Relaxed point defects in Ag2HgSiTe4 (I-42m)

Each is one defect in a periodic cell, named by the atoms that it adds and removes. Nearby atoms may have rearranged, and its site needn't be the most stable one. Unless it was free, the lattice is the bulk crystal's, which may come from another functional.

Ta in place of one Ag atom (Ag11Hg6Si6TaTe24, charge +4), loosely relaxed in r2SCAN+rVV10:
48
Lattice="3.1388 -9.4163 -6.2901 3.1388 9.4163 -6.2901 9.4163 -3.1388 6.2901" pbc="T T T"
Ag 6.39 -3.22 -9.378
Ta 6.238 3.102 -9.408
Te 4.909 4.773 -7.856
Te 4.842 -1.564 -7.843
Te 11.09 -1.376 -7.836
Te 7.618 1.469 -7.812
Te 7.728 -4.918 -7.738
Si 6.341 -6.402 -6.263
Hg 9.451 -3.15 -6.284
Si 6.126 -0.087 -6.25
Te 11.275 -4.765 -4.783
Te 7.632 -1.494 -4.796
Te 14.053 -1.349 -4.771
Te 10.98 1.365 -4.752
Te 7.793 -7.7 -4.695
Te 4.736 -4.943 -4.651
Te 4.822 1.419 -4.717
Te 7.751 4.852 -4.683
Te 4.933 7.619 -4.705
Ag 6.255 -9.32 -3.177
Ag 9.552 -6.19 -3.229
Ag 12.506 2.985 -3.21
Ag 6.152 -3.096 -3.097
Ag 12.679 -3.118 -3.088
Ag 9.253 -0.065 -3.129
Ag 3.051 0.044 -3.135
Ag 6.303 3.126 -3.139
Ag 9.449 6.307 -3.032
Te 8.013 -4.538 -1.664
Te 10.853 -7.99 -1.589
Te 10.794 -1.757 -1.633
Te 1.658 1.8 -1.559
Te 10.919 4.53 -1.568
Te 4.545 -1.597 -1.523
Te 7.997 1.738 -1.519
Hg 0.325 -0.254 -0.239
Si 9.333 -9.293 -0.058
Hg 12.223 -6.038 -0.142
Si 3.297 -3.106 0.036
Si 9.36 -3.122 -0.041
Hg 6.361 0.014 0.03
Si 9.479 3.131 -0.001
Hg 6.494 -6.009 0.135
Hg 12.334 -0.235 0.128
Te 7.959 -1.735 1.538
Te 10.943 1.739 1.535
Te 10.718 -4.506 1.606
Ag 9.398 0.048 3.012

Ta in place of one Ag atom (Ag11Hg6Si6TaTe24, charge +2, atomic moments summing to 1.3 μB), loosely relaxed in r2SCAN+rVV10:
48
Lattice="3.1388 -9.4163 -6.2901 3.1388 9.4163 -6.2901 9.4163 -3.1388 6.2901" pbc="T T T"
Ag 6.3 -3.16 -9.4
Ta 6.253 3.102 -9.434
Te 4.838 4.813 -7.857
Te 7.678 -4.866 -7.772
Te 4.825 -1.499 -7.803
Te 11.075 -1.393 -7.84
Te 7.669 1.421 -7.824
Si 6.293 -6.346 -6.266
Hg 9.405 -3.141 -6.284
Si 6.18 -0.05 -6.232
Te 11.234 -4.77 -4.779
Te 14.042 -1.442 -4.834
Te 11.035 1.363 -4.762
Te 7.768 -7.693 -4.741
Te 4.782 -4.86 -4.719
Te 7.647 -1.465 -4.747
Te 4.839 1.45 -4.725
Te 7.744 4.836 -4.696
Te 4.922 7.618 -4.707
Ag 6.27 -9.342 -3.19
Ag 9.498 -6.186 -3.231
Ag 12.495 3.044 -3.208
Ag 6.202 -3.131 -3.076
Ag 12.655 -3.108 -3.099
Ag 9.33 -0.056 -3.113
Ag 3.128 0.026 -3.133
Ag 6.265 3.157 -3.108
Ag 9.427 6.314 -3.076
Te 10.817 -7.978 -1.585
Te 8.016 -4.556 -1.598
Te 10.81 -1.758 -1.576
Te 1.684 1.756 -1.566
Te 10.88 4.547 -1.567
Te 4.557 -1.652 -1.505
Te 8.004 1.744 -1.543
Hg 0.259 -0.224 -0.187
Hg 12.335 -6.163 -0.053
Si 9.37 -9.358 -0.047
Si 3.243 -3.158 0.025
Si 9.393 -3.142 0.003
Hg 12.458 -0.111 0.027
Hg 6.361 0.011 0.012
Si 9.451 3.141 0.001
Hg 6.393 -6.137 0.07
Te 10.901 1.731 1.52
Te 10.78 -4.526 1.614
Te 7.987 -1.724 1.55
Ag 9.413 0.047 3.08

Ta in place of one Ag atom (Ag11Hg6Si6TaTe24), loosely relaxed in r2SCAN+rVV10:
48
Lattice="3.1388 -9.4163 -6.2901 3.1388 9.4163 -6.2901 9.4163 -3.1388 6.2901" pbc="T T T"
Ag 6.308 -3.077 -9.398
Ta 5.632 3.283 -9.411
Te 7.288 1.565 -8.247
Te 7.662 -4.825 -7.752
Te 4.742 -1.497 -7.78
Te 10.929 -1.282 -7.678
Te 4.753 5.149 -7.647
Si 12.782 -0.254 -6.277
Si 6.185 0.013 -6.322
Si 6.238 -6.265 -6.161
Hg 9.38 -3.211 -6.175
Hg 9.546 2.026 -5.746
Te 14.406 -1.775 -5.029
Te 7.933 4.795 -4.875
Te 7.869 -7.609 -4.779
Te 11.28 -4.763 -4.689
Te 7.599 -1.427 -4.722
Te 4.91 1.533 -4.727
Te 5.015 7.714 -4.639
Te 4.421 -4.92 -4.52
Te 12.321 0.813 -4.015
Ag 9.462 0.236 -3.448
Ag 6.307 -9.145 -3.189
Ag 3.205 0.025 -3.208
Ag 6.346 3.388 -3.158
Ag 9.331 -5.884 -3.136
Ag 12.736 -2.92 -3.105
Ag 6.237 -3.28 -3.027
Te 10.649 -8.034 -1.65
Te 10.656 -1.711 -1.679
Te 1.804 1.799 -1.623
Te 8.041 1.8 -1.618
Te 10.702 4.75 -1.589
Te 4.625 -1.601 -1.497
Te 7.785 -4.736 -1.261
Hg 0.477 -0.368 -0.373
Hg 12.324 -6.376 -0.142
Si 9.316 -3.167 -0.062
Hg 12.425 -0.251 -0.019
Hg 6.463 0.024 -0.015
Si 9.449 3.176 -0.019
Si 3.377 -3.08 0.144
Te 10.876 -4.481 1.456
Te 10.954 1.771 1.455
Te 8.063 -1.678 1.595
Ag 9.183 -5.93 2.971
Ag 6.041 -2.845 3.128
Ag 9.469 0.157 3.133

Ta in place of one Ag atom (Ag11Hg6Si6TaTe24, charge -2), loosely relaxed in r2SCAN+rVV10:
48
Lattice="3.1388 -9.4163 -6.2901 3.1388 9.4163 -6.2901 9.4163 -3.1388 6.2901" pbc="T T T"
Ta 5.519 3.459 -9.638
Ag 6.341 -3.172 -9.308
Te 7.135 1.756 -8.586
Te 7.911 -4.931 -7.941
Te 10.783 -1.188 -7.753
Te 4.883 -1.528 -7.7
Te 4.671 5.028 -7.525
Si 6.612 -0.058 -6.332
Si 6.266 -6.042 -6.227
Hg 9.338 -3.228 -6.212
Hg 8.985 1.724 -5.702
Te 14.22 -1.723 -5.118
Te 7.97 4.915 -4.963
Te 7.824 -7.578 -4.885
Te 5.083 1.427 -4.816
Te 11.26 -4.784 -4.718
Te 4.893 7.721 -4.675
Te 7.641 -1.747 -4.514
Te 4.31 -4.56 -4.365
Te 12.142 0.994 -4.154
Ag 9.512 -0.007 -3.386
Ag 6.562 3.227 -3.352
Ag 6.187 -9.071 -3.332
Ag 9.272 -5.941 -3.198
Ag 3.272 0.158 -3.234
Ag 12.797 -3.071 -3.065
Ag 6.294 -3.343 -2.685
Te 10.664 -7.99 -1.687
Te 10.777 -1.798 -1.584
Te 8.126 1.715 -1.613
Te 1.828 1.833 -1.619
Te 10.65 4.747 -1.615
Te 4.58 -1.543 -1.494
Te 7.866 -4.906 -1.11
Hg 0.401 -0.247 -0.375
Hg 12.357 -6.297 -0.174
Si 9.515 -9.572 -0.08
Si 9.344 -3.215 -0.011
Si 9.453 3.163 -0.013
Si 3.305 -3.018 0.107
Hg 12.47 -0.285 0.143
Hg 6.461 0.06 0.063
Te 10.935 -4.438 1.511
Te 10.929 1.778 1.503
Te 8.074 -1.693 1.597
Ag 5.996 -2.784 3.16
Ag 9.468 0.131 3.167
Ag 9.479 -5.87 3.274

Ta in place of one Ag atom (Ag11Hg6Si6TaTe24, charge -3, atomic moments summing to 0.6 μB), relaxed in r2SCAN+rVV10:
48
Lattice="3.1388 -9.4163 -6.2901 3.1388 9.4163 -6.2901 9.4163 -3.1388 6.2901" pbc="T T T"
Ta 5.418 3.57 -9.671
Ag 6.373 -3.152 -9.334
Te 7.081 1.924 -8.476
Te 4.915 -1.456 -7.794
Te 10.729 -1.139 -7.741
Te 4.596 5.114 -7.521
Si 12.645 -0.161 -6.352
Si 6.739 -0.074 -6.398
Si 6.299 -6.034 -6.215
Hg 9.304 -3.233 -6.213
Hg 3.111 2.786 -6.152
Hg 9.051 1.729 -5.755
Te 14.21 -1.702 -5.073
Te 7.956 4.942 -4.962
Te 7.838 -7.606 -4.873
Te 5.171 1.384 -4.853
Te 11.236 -4.825 -4.736
Te 4.917 7.787 -4.658
Te 7.594 -1.858 -4.47
Te 4.264 -4.509 -4.372
Te 12.055 0.975 -4.149
Ag 9.45 -0.082 -3.444
Ag 6.603 3.206 -3.359
Ag 6.058 -8.902 -3.257
Ag 3.336 0.127 -3.283
Ag 9.266 -5.974 -3.15
Ag 12.722 -3.05 -3.096
Ag 6.284 -3.461 -2.61
Te 10.697 -8.024 -1.671
Te 4.785 4.465 -1.694
Te 10.74 -1.804 -1.56
Te 8.151 1.673 -1.618
Te 1.895 1.808 -1.64
Te 10.635 4.785 -1.601
Te 4.606 -1.569 -1.477
Te 7.882 -4.975 -1.031
Hg 0.408 -0.208 -0.369
Hg 12.475 -6.305 -0.274
Si 9.361 -3.252 0.034
Si 9.463 3.14 -0.022
Si 3.269 -3.004 0.112
Hg 6.468 0.043 0.102
Te 10.984 -4.489 1.493
Te 10.961 1.755 1.485
Te 8.088 -1.717 1.628
Ag 9.397 -5.854 3.192
Ag 5.941 -2.729 3.18
Ag 9.518 0.115 3.172

Ta in place of one Ag atom (Ag11Hg6Si6TaTe24, charge -1, atomic moments summing to 0.6 μB), loosely relaxed in r2SCAN+rVV10:
48
Lattice="3.1388 -9.4163 -6.2901 3.1388 9.4163 -6.2901 9.4163 -3.1388 6.2901" pbc="T T T"
Ag 6.327 -3.106 -9.387
Ta 5.55 3.284 -9.409
Te 7.246 1.525 -8.274
Te 7.754 -4.873 -7.859
Te 4.731 -1.551 -7.774
Te 10.929 -1.234 -7.738
Te 4.665 5.105 -7.561
Si 6.18 0.002 -6.376
Hg 9.39 -3.201 -6.306
Si 12.773 -0.246 -6.292
Si 6.213 -6.136 -6.163
Hg 9.462 2.015 -5.763
Te 14.309 -1.831 -5.011
Te 7.956 4.838 -4.942
Te 7.833 -7.614 -4.849
Te 7.643 -1.415 -4.794
Te 11.19 -4.803 -4.722
Te 4.948 1.515 -4.745
Te 4.989 7.713 -4.663
Te 4.364 -4.809 -4.279
Te 12.264 0.869 -4.064
Ag 9.485 0.2 -3.45
Ag 6.266 -9.124 -3.245
Ag 3.193 0.083 -3.222
Ag 6.435 3.338 -3.241
Ag 9.283 -5.998 -3.149
Ag 12.651 -3.039 -3.099
Ag 6.309 -3.178 -2.998
Te 10.683 -8.002 -1.599
Te 10.7 -1.7 -1.634
Te 1.81 1.818 -1.611
Te 8.059 1.767 -1.619
Te 10.68 4.733 -1.602
Te 4.587 -1.575 -1.514
Te 7.811 -4.711 -1.286
Hg 0.436 -0.306 -0.353
Si 9.337 -3.169 -0.055
Hg 12.423 -6.434 0
Hg 6.442 0.034 0.01
Si 9.426 3.181 -0.02
Si 3.338 -3.068 0.109
Hg 12.421 -0.186 0.051
Te 10.898 -4.468 1.461
Te 10.887 1.794 1.514
Te 8.065 -1.679 1.581
Ag 9.339 -5.919 3.111
Ag 6.05 -2.855 3.119
Ag 9.439 0.124 3.178

Ta in place of one Ag atom (Ag11Hg6Si6TaTe24, charge +1, atomic moments summing to 0.6 μB), loosely relaxed in r2SCAN+rVV10:
48
Lattice="3.1388 -9.4163 -6.2901 3.1388 9.4163 -6.2901 9.4163 -3.1388 6.2901" pbc="T T T"
Ag 6.308 -3.149 -9.37
Ta 6.274 3.121 -9.433
Te 4.831 4.785 -7.952
Te 7.674 1.481 -7.878
Te 7.72 -4.86 -7.781
Te 4.836 -1.495 -7.761
Te 11.066 -1.382 -7.847
Si 6.293 -6.29 -6.254
Hg 9.404 -3.111 -6.271
Si 6.228 -0.028 -6.222
Te 11.242 -4.748 -4.771
Te 14.09 -1.455 -4.761
Te 11.028 1.36 -4.777
Te 7.77 -7.667 -4.742
Te 4.774 -4.833 -4.657
Te 7.645 -1.48 -4.706
Te 4.847 1.447 -4.715
Te 7.729 4.879 -4.703
Te 4.912 7.649 -4.685
Ag 6.28 -9.324 -3.191
Ag 9.501 -6.17 -3.228
Ag 12.459 3.063 -3.221
Ag 9.348 -0.055 -3.106
Ag 3.146 0.014 -3.124
Ag 6.289 3.151 -3.124
Ag 9.424 6.328 -3.075
Ag 6.221 -3.13 -3.004
Ag 12.653 -3.113 -3.048
Te 10.796 -7.974 -1.566
Te 8.034 -4.562 -1.554
Te 1.716 1.768 -1.561
Te 10.832 -1.728 -1.533
Te 4.571 -1.627 -1.472
Te 8.031 1.763 -1.532
Te 10.897 4.581 -1.549
Hg 0.254 -0.16 -0.137
Si 9.385 -9.396 -0.018
Hg 12.361 -6.199 -0.024
Si 3.192 -3.146 0.01
Si 9.411 -3.126 0.023
Hg 6.372 0.046 0.027
Hg 12.531 -0.046 0.025
Si 9.469 3.167 0.016
Hg 6.342 -6.153 0.07
Te 10.905 1.751 1.535
Te 10.791 -4.528 1.622
Te 8 -1.702 1.565
Ag 9.423 0.065 3.116

Ta in place of one Ag atom (Ag11Hg6Si6TaTe24, charge +3, atomic moments summing to 0.6 μB), loosely relaxed in r2SCAN+rVV10:
48
Lattice="3.1388 -9.4163 -6.2901 3.1388 9.4163 -6.2901 9.4163 -3.1388 6.2901" pbc="T T T"
Ag 6.351 -3.196 -9.384
Ta 6.253 3.118 -9.414
Te 7.701 -4.896 -7.753
Te 4.842 -1.52 -7.841
Te 11.088 -1.374 -7.832
Te 7.636 1.481 -7.797
Te 4.894 4.777 -7.827
Si 6.317 -6.377 -6.256
Hg 9.424 -3.144 -6.297
Si 6.152 -0.065 -6.247
Te 11.263 -4.753 -4.792
Te 7.63 -1.476 -4.777
Te 14.081 -1.373 -4.81
Te 7.779 -7.701 -4.709
Te 4.737 -4.908 -4.737
Te 4.829 1.443 -4.727
Te 11.016 1.369 -4.745
Te 7.755 4.842 -4.688
Te 4.945 7.603 -4.7
Ag 6.249 -9.328 -3.171
Ag 9.537 -6.182 -3.248
Ag 12.524 3.017 -3.203
Ag 6.165 -3.131 -3.115
Ag 12.691 -3.1 -3.119
Ag 9.295 -0.067 -3.125
Ag 3.092 0.036 -3.132
Ag 6.275 3.144 -3.125
Ag 9.443 6.316 -3.049
Te 10.836 -7.99 -1.606
Te 8.02 -4.546 -1.649
Te 10.804 -1.771 -1.622
Te 1.673 1.782 -1.564
Te 10.913 4.541 -1.569
Te 4.572 -1.623 -1.522
Te 8.009 1.745 -1.543
Hg 12.257 -6.07 -0.156
Hg 0.329 -0.259 -0.221
Si 9.361 -9.314 -0.045
Si 3.293 -3.129 0.021
Si 9.376 -3.133 -0.028
Hg 6.361 0.033 0.019
Si 9.465 3.14 -0.011
Hg 6.486 -6.043 0.131
Hg 12.353 -0.2 0.103
Te 7.968 -1.731 1.53
Te 10.918 1.746 1.531
Te 10.758 -4.514 1.598
Ag 9.407 0.037 3.026

Ru in place of one Ag atom (Ag11Hg6RuSi6Te24, charge +1, atomic moments summing to 1.6 μB), relaxed in r2SCAN+rVV10:
48
Lattice="3.1388 -9.4163 -6.2901 3.1388 9.4163 -6.2901 9.4163 -3.1388 6.2901" pbc="T T T"
Ag 6.293 -3.134 -9.421
Te 7.598 1.533 -7.922
Te 4.961 4.699 -7.944
Te 7.643 -4.864 -7.777
Te 4.831 -1.447 -7.83
Te 11.091 -1.407 -7.824
Hg 9.389 -3.158 -6.295
Si 6.212 0.011 -6.281
Si 6.221 -6.31 -6.25
Te 11.186 -4.817 -4.778
Te 7.683 -1.404 -4.783
Te 11.101 1.383 -4.77
Te 4.906 7.631 -4.754
Te 7.706 -7.701 -4.748
Te 4.754 -4.853 -4.666
Te 14.068 -1.42 -4.686
Te 4.831 1.449 -4.739
Te 7.752 4.843 -4.711
Ru 3.148 -6.298 -3.176
Ag 9.443 -6.233 -3.2
Ag 6.241 -9.364 -3.132
Ag 6.265 -3.122 -3.144
Ag 12.568 -3.123 -3.119
Ag 3.132 0.009 -3.134
Ag 9.384 -0.024 -3.128
Ag 12.581 3.024 -3.145
Ag 6.246 3.171 -3.124
Ag 9.445 6.289 -3.064
Te 10.835 -7.978 -1.553
Te 7.996 -4.562 -1.569
Te 7.987 1.737 -1.555
Te 4.574 -1.687 -1.533
Te 10.811 -1.735 -1.541
Te 1.673 1.721 -1.542
Te 10.913 4.528 -1.549
Si 9.445 -9.409 0
Hg 6.3 -6.251 -0.008
Hg 12.467 -6.214 -0.014
Si 3.223 -3.187 -0.008
Si 9.392 -3.147 0.015
Hg 0.084 -0.07 -0.007
Hg 6.318 0.009 -0.006
Hg 12.537 -0.029 -0.033
Si 9.438 3.128 -0.005
Te 10.891 1.719 1.513
Te 10.807 -4.55 1.586
Te 7.981 -1.712 1.551
Ag 9.42 0.034 3.111

Ru in place of one Ag atom (Ag11Hg6RuSi6Te24, charge +3), loosely relaxed in r2SCAN+rVV10:
48
Lattice="3.1388 -9.4163 -6.2901 3.1388 9.4163 -6.2901 9.4163 -3.1388 6.2901" pbc="T T T"
Ag 6.292 -3.151 -9.409
Ru 6.263 3.096 -9.426
Te 7.616 1.492 -7.956
Te 4.926 4.702 -7.976
Te 4.822 -1.474 -7.823
Te 11.131 -1.405 -7.806
Te 7.609 -4.856 -7.713
Hg 9.388 -3.138 -6.3
Si 6.171 0.006 -6.275
Si 6.232 -6.364 -6.209
Te 11.256 -4.767 -4.793
Te 7.621 -1.432 -4.784
Te 11.047 1.357 -4.761
Te 7.76 -7.714 -4.731
Te 14.16 -1.35 -4.706
Te 4.817 1.471 -4.746
Te 7.733 4.797 -4.708
Te 4.957 7.58 -4.707
Te 4.662 -4.93 -4.599
Ag 9.474 -6.156 -3.257
Ag 12.673 -3.086 -3.161
Ag 12.539 3.02 -3.197
Ag 6.292 -9.365 -3.147
Ag 6.185 -3.139 -3.133
Ag 9.314 -0.054 -3.119
Ag 3.128 0.04 -3.121
Ag 6.197 3.182 -3.085
Te 10.831 -7.931 -1.579
Te 7.991 -4.552 -1.601
Te 10.811 -1.759 -1.611
Te 7.983 1.763 -1.563
Te 10.912 4.54 -1.574
Te 4.565 -1.654 -1.519
Te 1.654 1.748 -1.535
Hg 0.269 -0.248 -0.146
Si 9.438 -9.339 -0.017
Hg 6.372 -6.176 0.044
Hg 12.361 -6.131 -0.036
Si 3.261 -3.197 -0.016
Si 9.392 -3.139 -0.013
Hg 12.475 -0.101 -0.034
Hg 6.38 0.004 -0.001
Si 9.462 3.127 -0.016
Te 7.998 -1.713 1.55
Te 10.927 1.715 1.49
Te 10.78 -4.509 1.622
Ag 9.418 0.074 3.089
Ag 6.298 -3.123 3.182

Ru in place of one Ag atom (Ag11Hg6RuSi6Te24, charge -1, atomic moments summing to 1.6 μB), loosely relaxed in r2SCAN+rVV10:
48
Lattice="3.1388 -9.4163 -6.2901 3.1388 9.4163 -6.2901 9.4163 -3.1388 6.2901" pbc="T T T"
Ag 6.302 -3.108 -9.42
Ag 9.4 -0.001 -9.447
Te 7.64 1.499 -7.968
Te 4.897 4.741 -7.984
Te 7.683 -4.866 -7.826
Te 4.857 -1.408 -7.832
Te 11.108 -1.431 -7.82
Si 6.245 -6.289 -6.284
Hg 9.413 -3.172 -6.3
Hg 3.17 -3.138 -6.289
Si 6.301 0.017 -6.299
Hg 9.4 3.084 -6.339
Hg 3.148 3.212 -6.308
Si 6.265 6.218 -6.316
Hg 15.607 -3.115 -6.205
Si 12.589 -0.049 -6.243
Te 7.711 -7.701 -4.765
Te 7.713 -1.452 -4.765
Te 4.853 1.435 -4.781
Te 11.135 1.397 -4.769
Te 7.726 4.846 -4.778
Te 4.856 7.683 -4.795
Te 4.783 -4.885 -4.678
Te 11.142 -4.847 -4.747
Te 14.1 -1.35 -4.557
Ag 12.552 3.115 -3.152
Ag 6.271 3.153 -3.171
Ag 9.429 -6.29 -3.132
Ru 3.206 -6.231 -3.134
Ag 6.263 -3.137 -3.144
Ag 12.548 -3.117 -3.137
Ag 3.151 0.027 -3.138
Ag 9.423 -0.02 -3.147
Ag 9.408 6.282 -3.12
Te 7.983 1.717 -1.56
Te 10.842 -8.007 -1.502
Te 7.99 -4.562 -1.548
Te 4.548 -1.72 -1.537
Te 10.837 -1.714 -1.507
Te 1.683 1.696 -1.522
Te 10.838 4.537 -1.541
Si 9.411 -3.149 0.009
Hg 6.289 -0.006 -0.025
Si 9.407 3.133 0.004
Te 7.987 -1.717 1.541
Te 10.842 -4.556 1.551
Te 10.826 1.753 1.559
Ag 9.412 0.006 3.15

Ru in place of one Ag atom (Ag11Hg6RuSi6Te24, charge -3), relaxed in r2SCAN+rVV10:
48
Lattice="3.1388 -9.4163 -6.2901 3.1388 9.4163 -6.2901 9.4163 -3.1388 6.2901" pbc="T T T"
Ag 6.306 -3.092 -9.401
Te 7.664 1.631 -8.05
Te 4.841 4.816 -8.038
Te 7.703 -4.878 -7.852
Te 4.864 -1.392 -7.811
Te 11.052 -1.432 -7.84
Si 6.391 0.053 -6.353
Hg 3.235 -3.254 -6.329
Hg 9.42 -3.196 -6.305
Hg 9.369 3.061 -6.284
Hg 3.198 3.3 -6.28
Si 6.192 6.272 -6.325
Si 6.238 -6.233 -6.242
Hg 15.497 -3.046 -6.173
Si 12.553 -0.13 -6.188
Te 7.736 -7.689 -4.768
Te 7.72 -1.503 -4.774
Te 4.886 1.435 -4.832
Te 7.67 4.88 -4.817
Te 4.787 7.759 -4.798
Te 11.129 -4.849 -4.723
Te 11.117 1.359 -4.738
Te 4.725 -4.892 -4.555
Te 14.167 -1.266 -4.461
Ag 6.239 -9.38 -3.177
Ag 12.586 -3.093 -3.159
Ag 3.162 0.076 -3.164
Ag 6.281 3.132 -3.202
Ag 9.349 6.298 -3.153
Ag 9.447 -6.316 -3.093
Ru 3.152 -6.146 -3.055
Ag 6.279 -3.147 -3.098
Ag 9.41 -0.084 -3.132
Te 7.99 1.706 -1.562
Te 10.798 -8.075 -1.461
Te 8.001 -4.584 -1.507
Te 4.533 -1.702 -1.543
Te 10.879 -1.712 -1.467
Te 1.696 1.69 -1.477
Te 10.759 4.553 -1.529
Si 9.441 -3.165 0.015
Hg 6.282 -0.011 -0.017
Si 9.377 3.13 0.022
Te 10.882 -4.575 1.526
Te 8.004 -1.738 1.544
Te 10.773 1.779 1.606
Ag 9.335 -6.214 3.094
Ag 9.416 -0.025 3.194

Ru in place of one Ag atom (Ag11Hg6RuSi6Te24, charge -2, atomic moments summing to 0.9 μB), relaxed in r2SCAN+rVV10:
48
Lattice="3.1388 -9.4163 -6.2901 3.1388 9.4163 -6.2901 9.4163 -3.1388 6.2901" pbc="T T T"
Ag 6.285 -3.103 -9.412
Ag 9.348 0.029 -9.421
Te 4.934 4.697 -8.066
Te 7.606 1.629 -8.034
Te 7.66 -4.88 -7.831
Te 4.851 -1.404 -7.822
Te 11.064 -1.443 -7.845
Si 6.214 -6.283 -6.274
Hg 3.188 -3.191 -6.285
Hg 9.402 -3.191 -6.301
Si 6.34 0.047 -6.344
Hg 9.371 3.041 -6.318
Hg 3.205 3.275 -6.312
Si 6.22 6.221 -6.342
Hg 15.573 -3.132 -6.181
Si 12.563 -0.079 -6.248
Te 7.692 -7.711 -4.773
Te 7.729 -1.451 -4.79
Te 4.852 1.424 -4.802
Te 11.146 1.374 -4.757
Te 7.691 4.851 -4.801
Te 4.829 7.699 -4.785
Te 11.11 -4.876 -4.748
Te 4.816 -4.857 -4.62
Te 14.043 -1.381 -4.57
Ru 3.161 -6.243 -3.255
Ag 6.248 3.147 -3.19
Ag 9.408 -6.32 -3.117
Ag 6.316 -3.102 -3.108
Ag 12.512 -3.145 -3.121
Ag 3.142 0.044 -3.134
Ag 9.424 -0.043 -3.146
Ag 12.556 3.117 -3.145
Ag 9.369 6.263 -3.132
Te 7.976 1.712 -1.581
Te 10.827 -8.038 -1.494
Te 7.989 -4.584 -1.517
Te 4.538 -1.715 -1.542
Te 10.851 -1.7 -1.476
Te 1.647 1.69 -1.507
Te 10.807 4.52 -1.55
Si 9.415 -3.152 0.01
Hg 6.28 0 -0.042
Si 9.384 3.121 0.002
Te 10.842 -4.559 1.548
Te 7.965 -1.732 1.534
Te 10.801 1.757 1.564
Ag 9.398 -0.011 3.137

Ru in place of one Ag atom (Ag11Hg6RuSi6Te24, atomic moments summing to 2.4 μB), relaxed in r2SCAN+rVV10:
48
Lattice="3.1388 -9.4163 -6.2901 3.1388 9.4163 -6.2901 9.4163 -3.1388 6.2901" pbc="T T T"
Ag 6.29 -3.127 -9.419
Ru 6.285 3.133 -9.419
Te 4.886 4.786 -7.954
Te 7.661 1.458 -7.942
Te 7.666 -4.867 -7.795
Te 4.83 -1.445 -7.817
Te 11.129 -1.434 -7.81
Si 6.246 -6.3 -6.25
Hg 9.397 -3.154 -6.299
Si 6.262 0.013 -6.303
Si 12.576 -0.013 -6.261
Hg 3.161 9.396 -6.271
Te 11.164 -4.828 -4.758
Te 7.691 -1.418 -4.768
Te 4.847 1.443 -4.769
Te 11.102 1.398 -4.766
Te 7.729 4.848 -4.76
Te 4.879 7.665 -4.759
Te 7.725 -7.699 -4.745
Te 4.778 -4.899 -4.654
Te 14.069 -1.394 -4.661
Ag 6.293 -9.419 -3.152
Ag 9.443 -6.248 -3.159
Ag 6.26 -3.135 -3.151
Ag 12.529 3.107 -3.164
Ag 6.258 3.164 -3.153
Ag 12.572 -3.12 -3.13
Ag 3.145 0.02 -3.142
Ag 9.395 -0.018 -3.129
Ag 9.43 6.276 -3.113
Te 7.989 -4.558 -1.556
Te 7.983 1.734 -1.551
Te 10.831 -7.993 -1.527
Te 4.56 -1.704 -1.538
Te 10.826 -1.724 -1.532
Te 1.691 1.715 -1.534
Te 10.865 4.554 -1.527
Hg 12.569 0.02 -0.051
Hg 6.268 -6.296 -0.041
Hg 12.526 -6.275 0.024
Si 3.155 -3.178 -0.022
Si 9.404 -3.144 0.01
Hg 6.296 0.001 -0.014
Si 9.425 3.132 0.007
Te 7.988 -1.709 1.544
Te 10.869 1.718 1.526
Te 10.827 -4.548 1.565
Ag 9.417 0.024 3.135

Ru in place of one Ag atom (Ag11Hg6RuSi6Te24, charge +2, atomic moments summing to 0.8 μB), relaxed in r2SCAN+rVV10:
48
Lattice="3.1388 -9.4163 -6.2901 3.1388 9.4163 -6.2901 9.4163 -3.1388 6.2901" pbc="T T T"
Ag 6.28 -3.136 -9.411
Ru 6.298 3.081 -9.427
Te 4.932 4.686 -7.969
Te 7.633 1.502 -7.892
Te 4.839 -1.427 -7.827
Te 11.122 -1.412 -7.816
Te 7.62 -4.846 -7.737
Hg 9.391 -3.135 -6.288
Si 6.217 -6.342 -6.244
Si 6.197 0.012 -6.243
Te 11.245 -4.763 -4.782
Te 11.088 1.356 -4.764
Te 7.722 -7.701 -4.74
Te 4.649 -4.909 -4.675
Te 7.638 -1.439 -4.748
Te 14.176 -1.358 -4.731
Te 4.815 1.467 -4.729
Te 7.747 4.797 -4.707
Te 4.935 7.597 -4.721
Ag 9.455 -6.162 -3.251
Ag 6.165 -3.159 -3.151
Ag 12.663 -3.056 -3.168
Ag 12.565 3.027 -3.184
Ag 6.271 -9.368 -3.132
Ag 3.131 0.003 -3.132
Ag 9.347 -0.037 -3.118
Ag 6.212 3.182 -3.086
Ag 9.442 6.29 -3.101
Te 10.82 -7.933 -1.592
Te 7.979 -4.545 -1.597
Te 10.814 -1.757 -1.584
Te 1.671 1.731 -1.564
Te 7.986 1.755 -1.551
Te 10.919 4.536 -1.57
Te 4.549 -1.69 -1.511
Hg 0.201 -0.174 -0.093
Si 9.453 -9.363 -0.03
Hg 6.362 -6.223 0.018
Hg 12.424 -6.164 -0.049
Si 3.233 -3.223 0.001
Si 9.385 -3.139 -0.008
Hg 12.497 -0.067 -0.042
Hg 6.337 0.013 0
Si 9.459 3.135 -0.008
Te 7.987 -1.708 1.542
Te 10.906 1.717 1.503
Te 10.795 -4.531 1.581
Ag 9.409 0.06 3.104
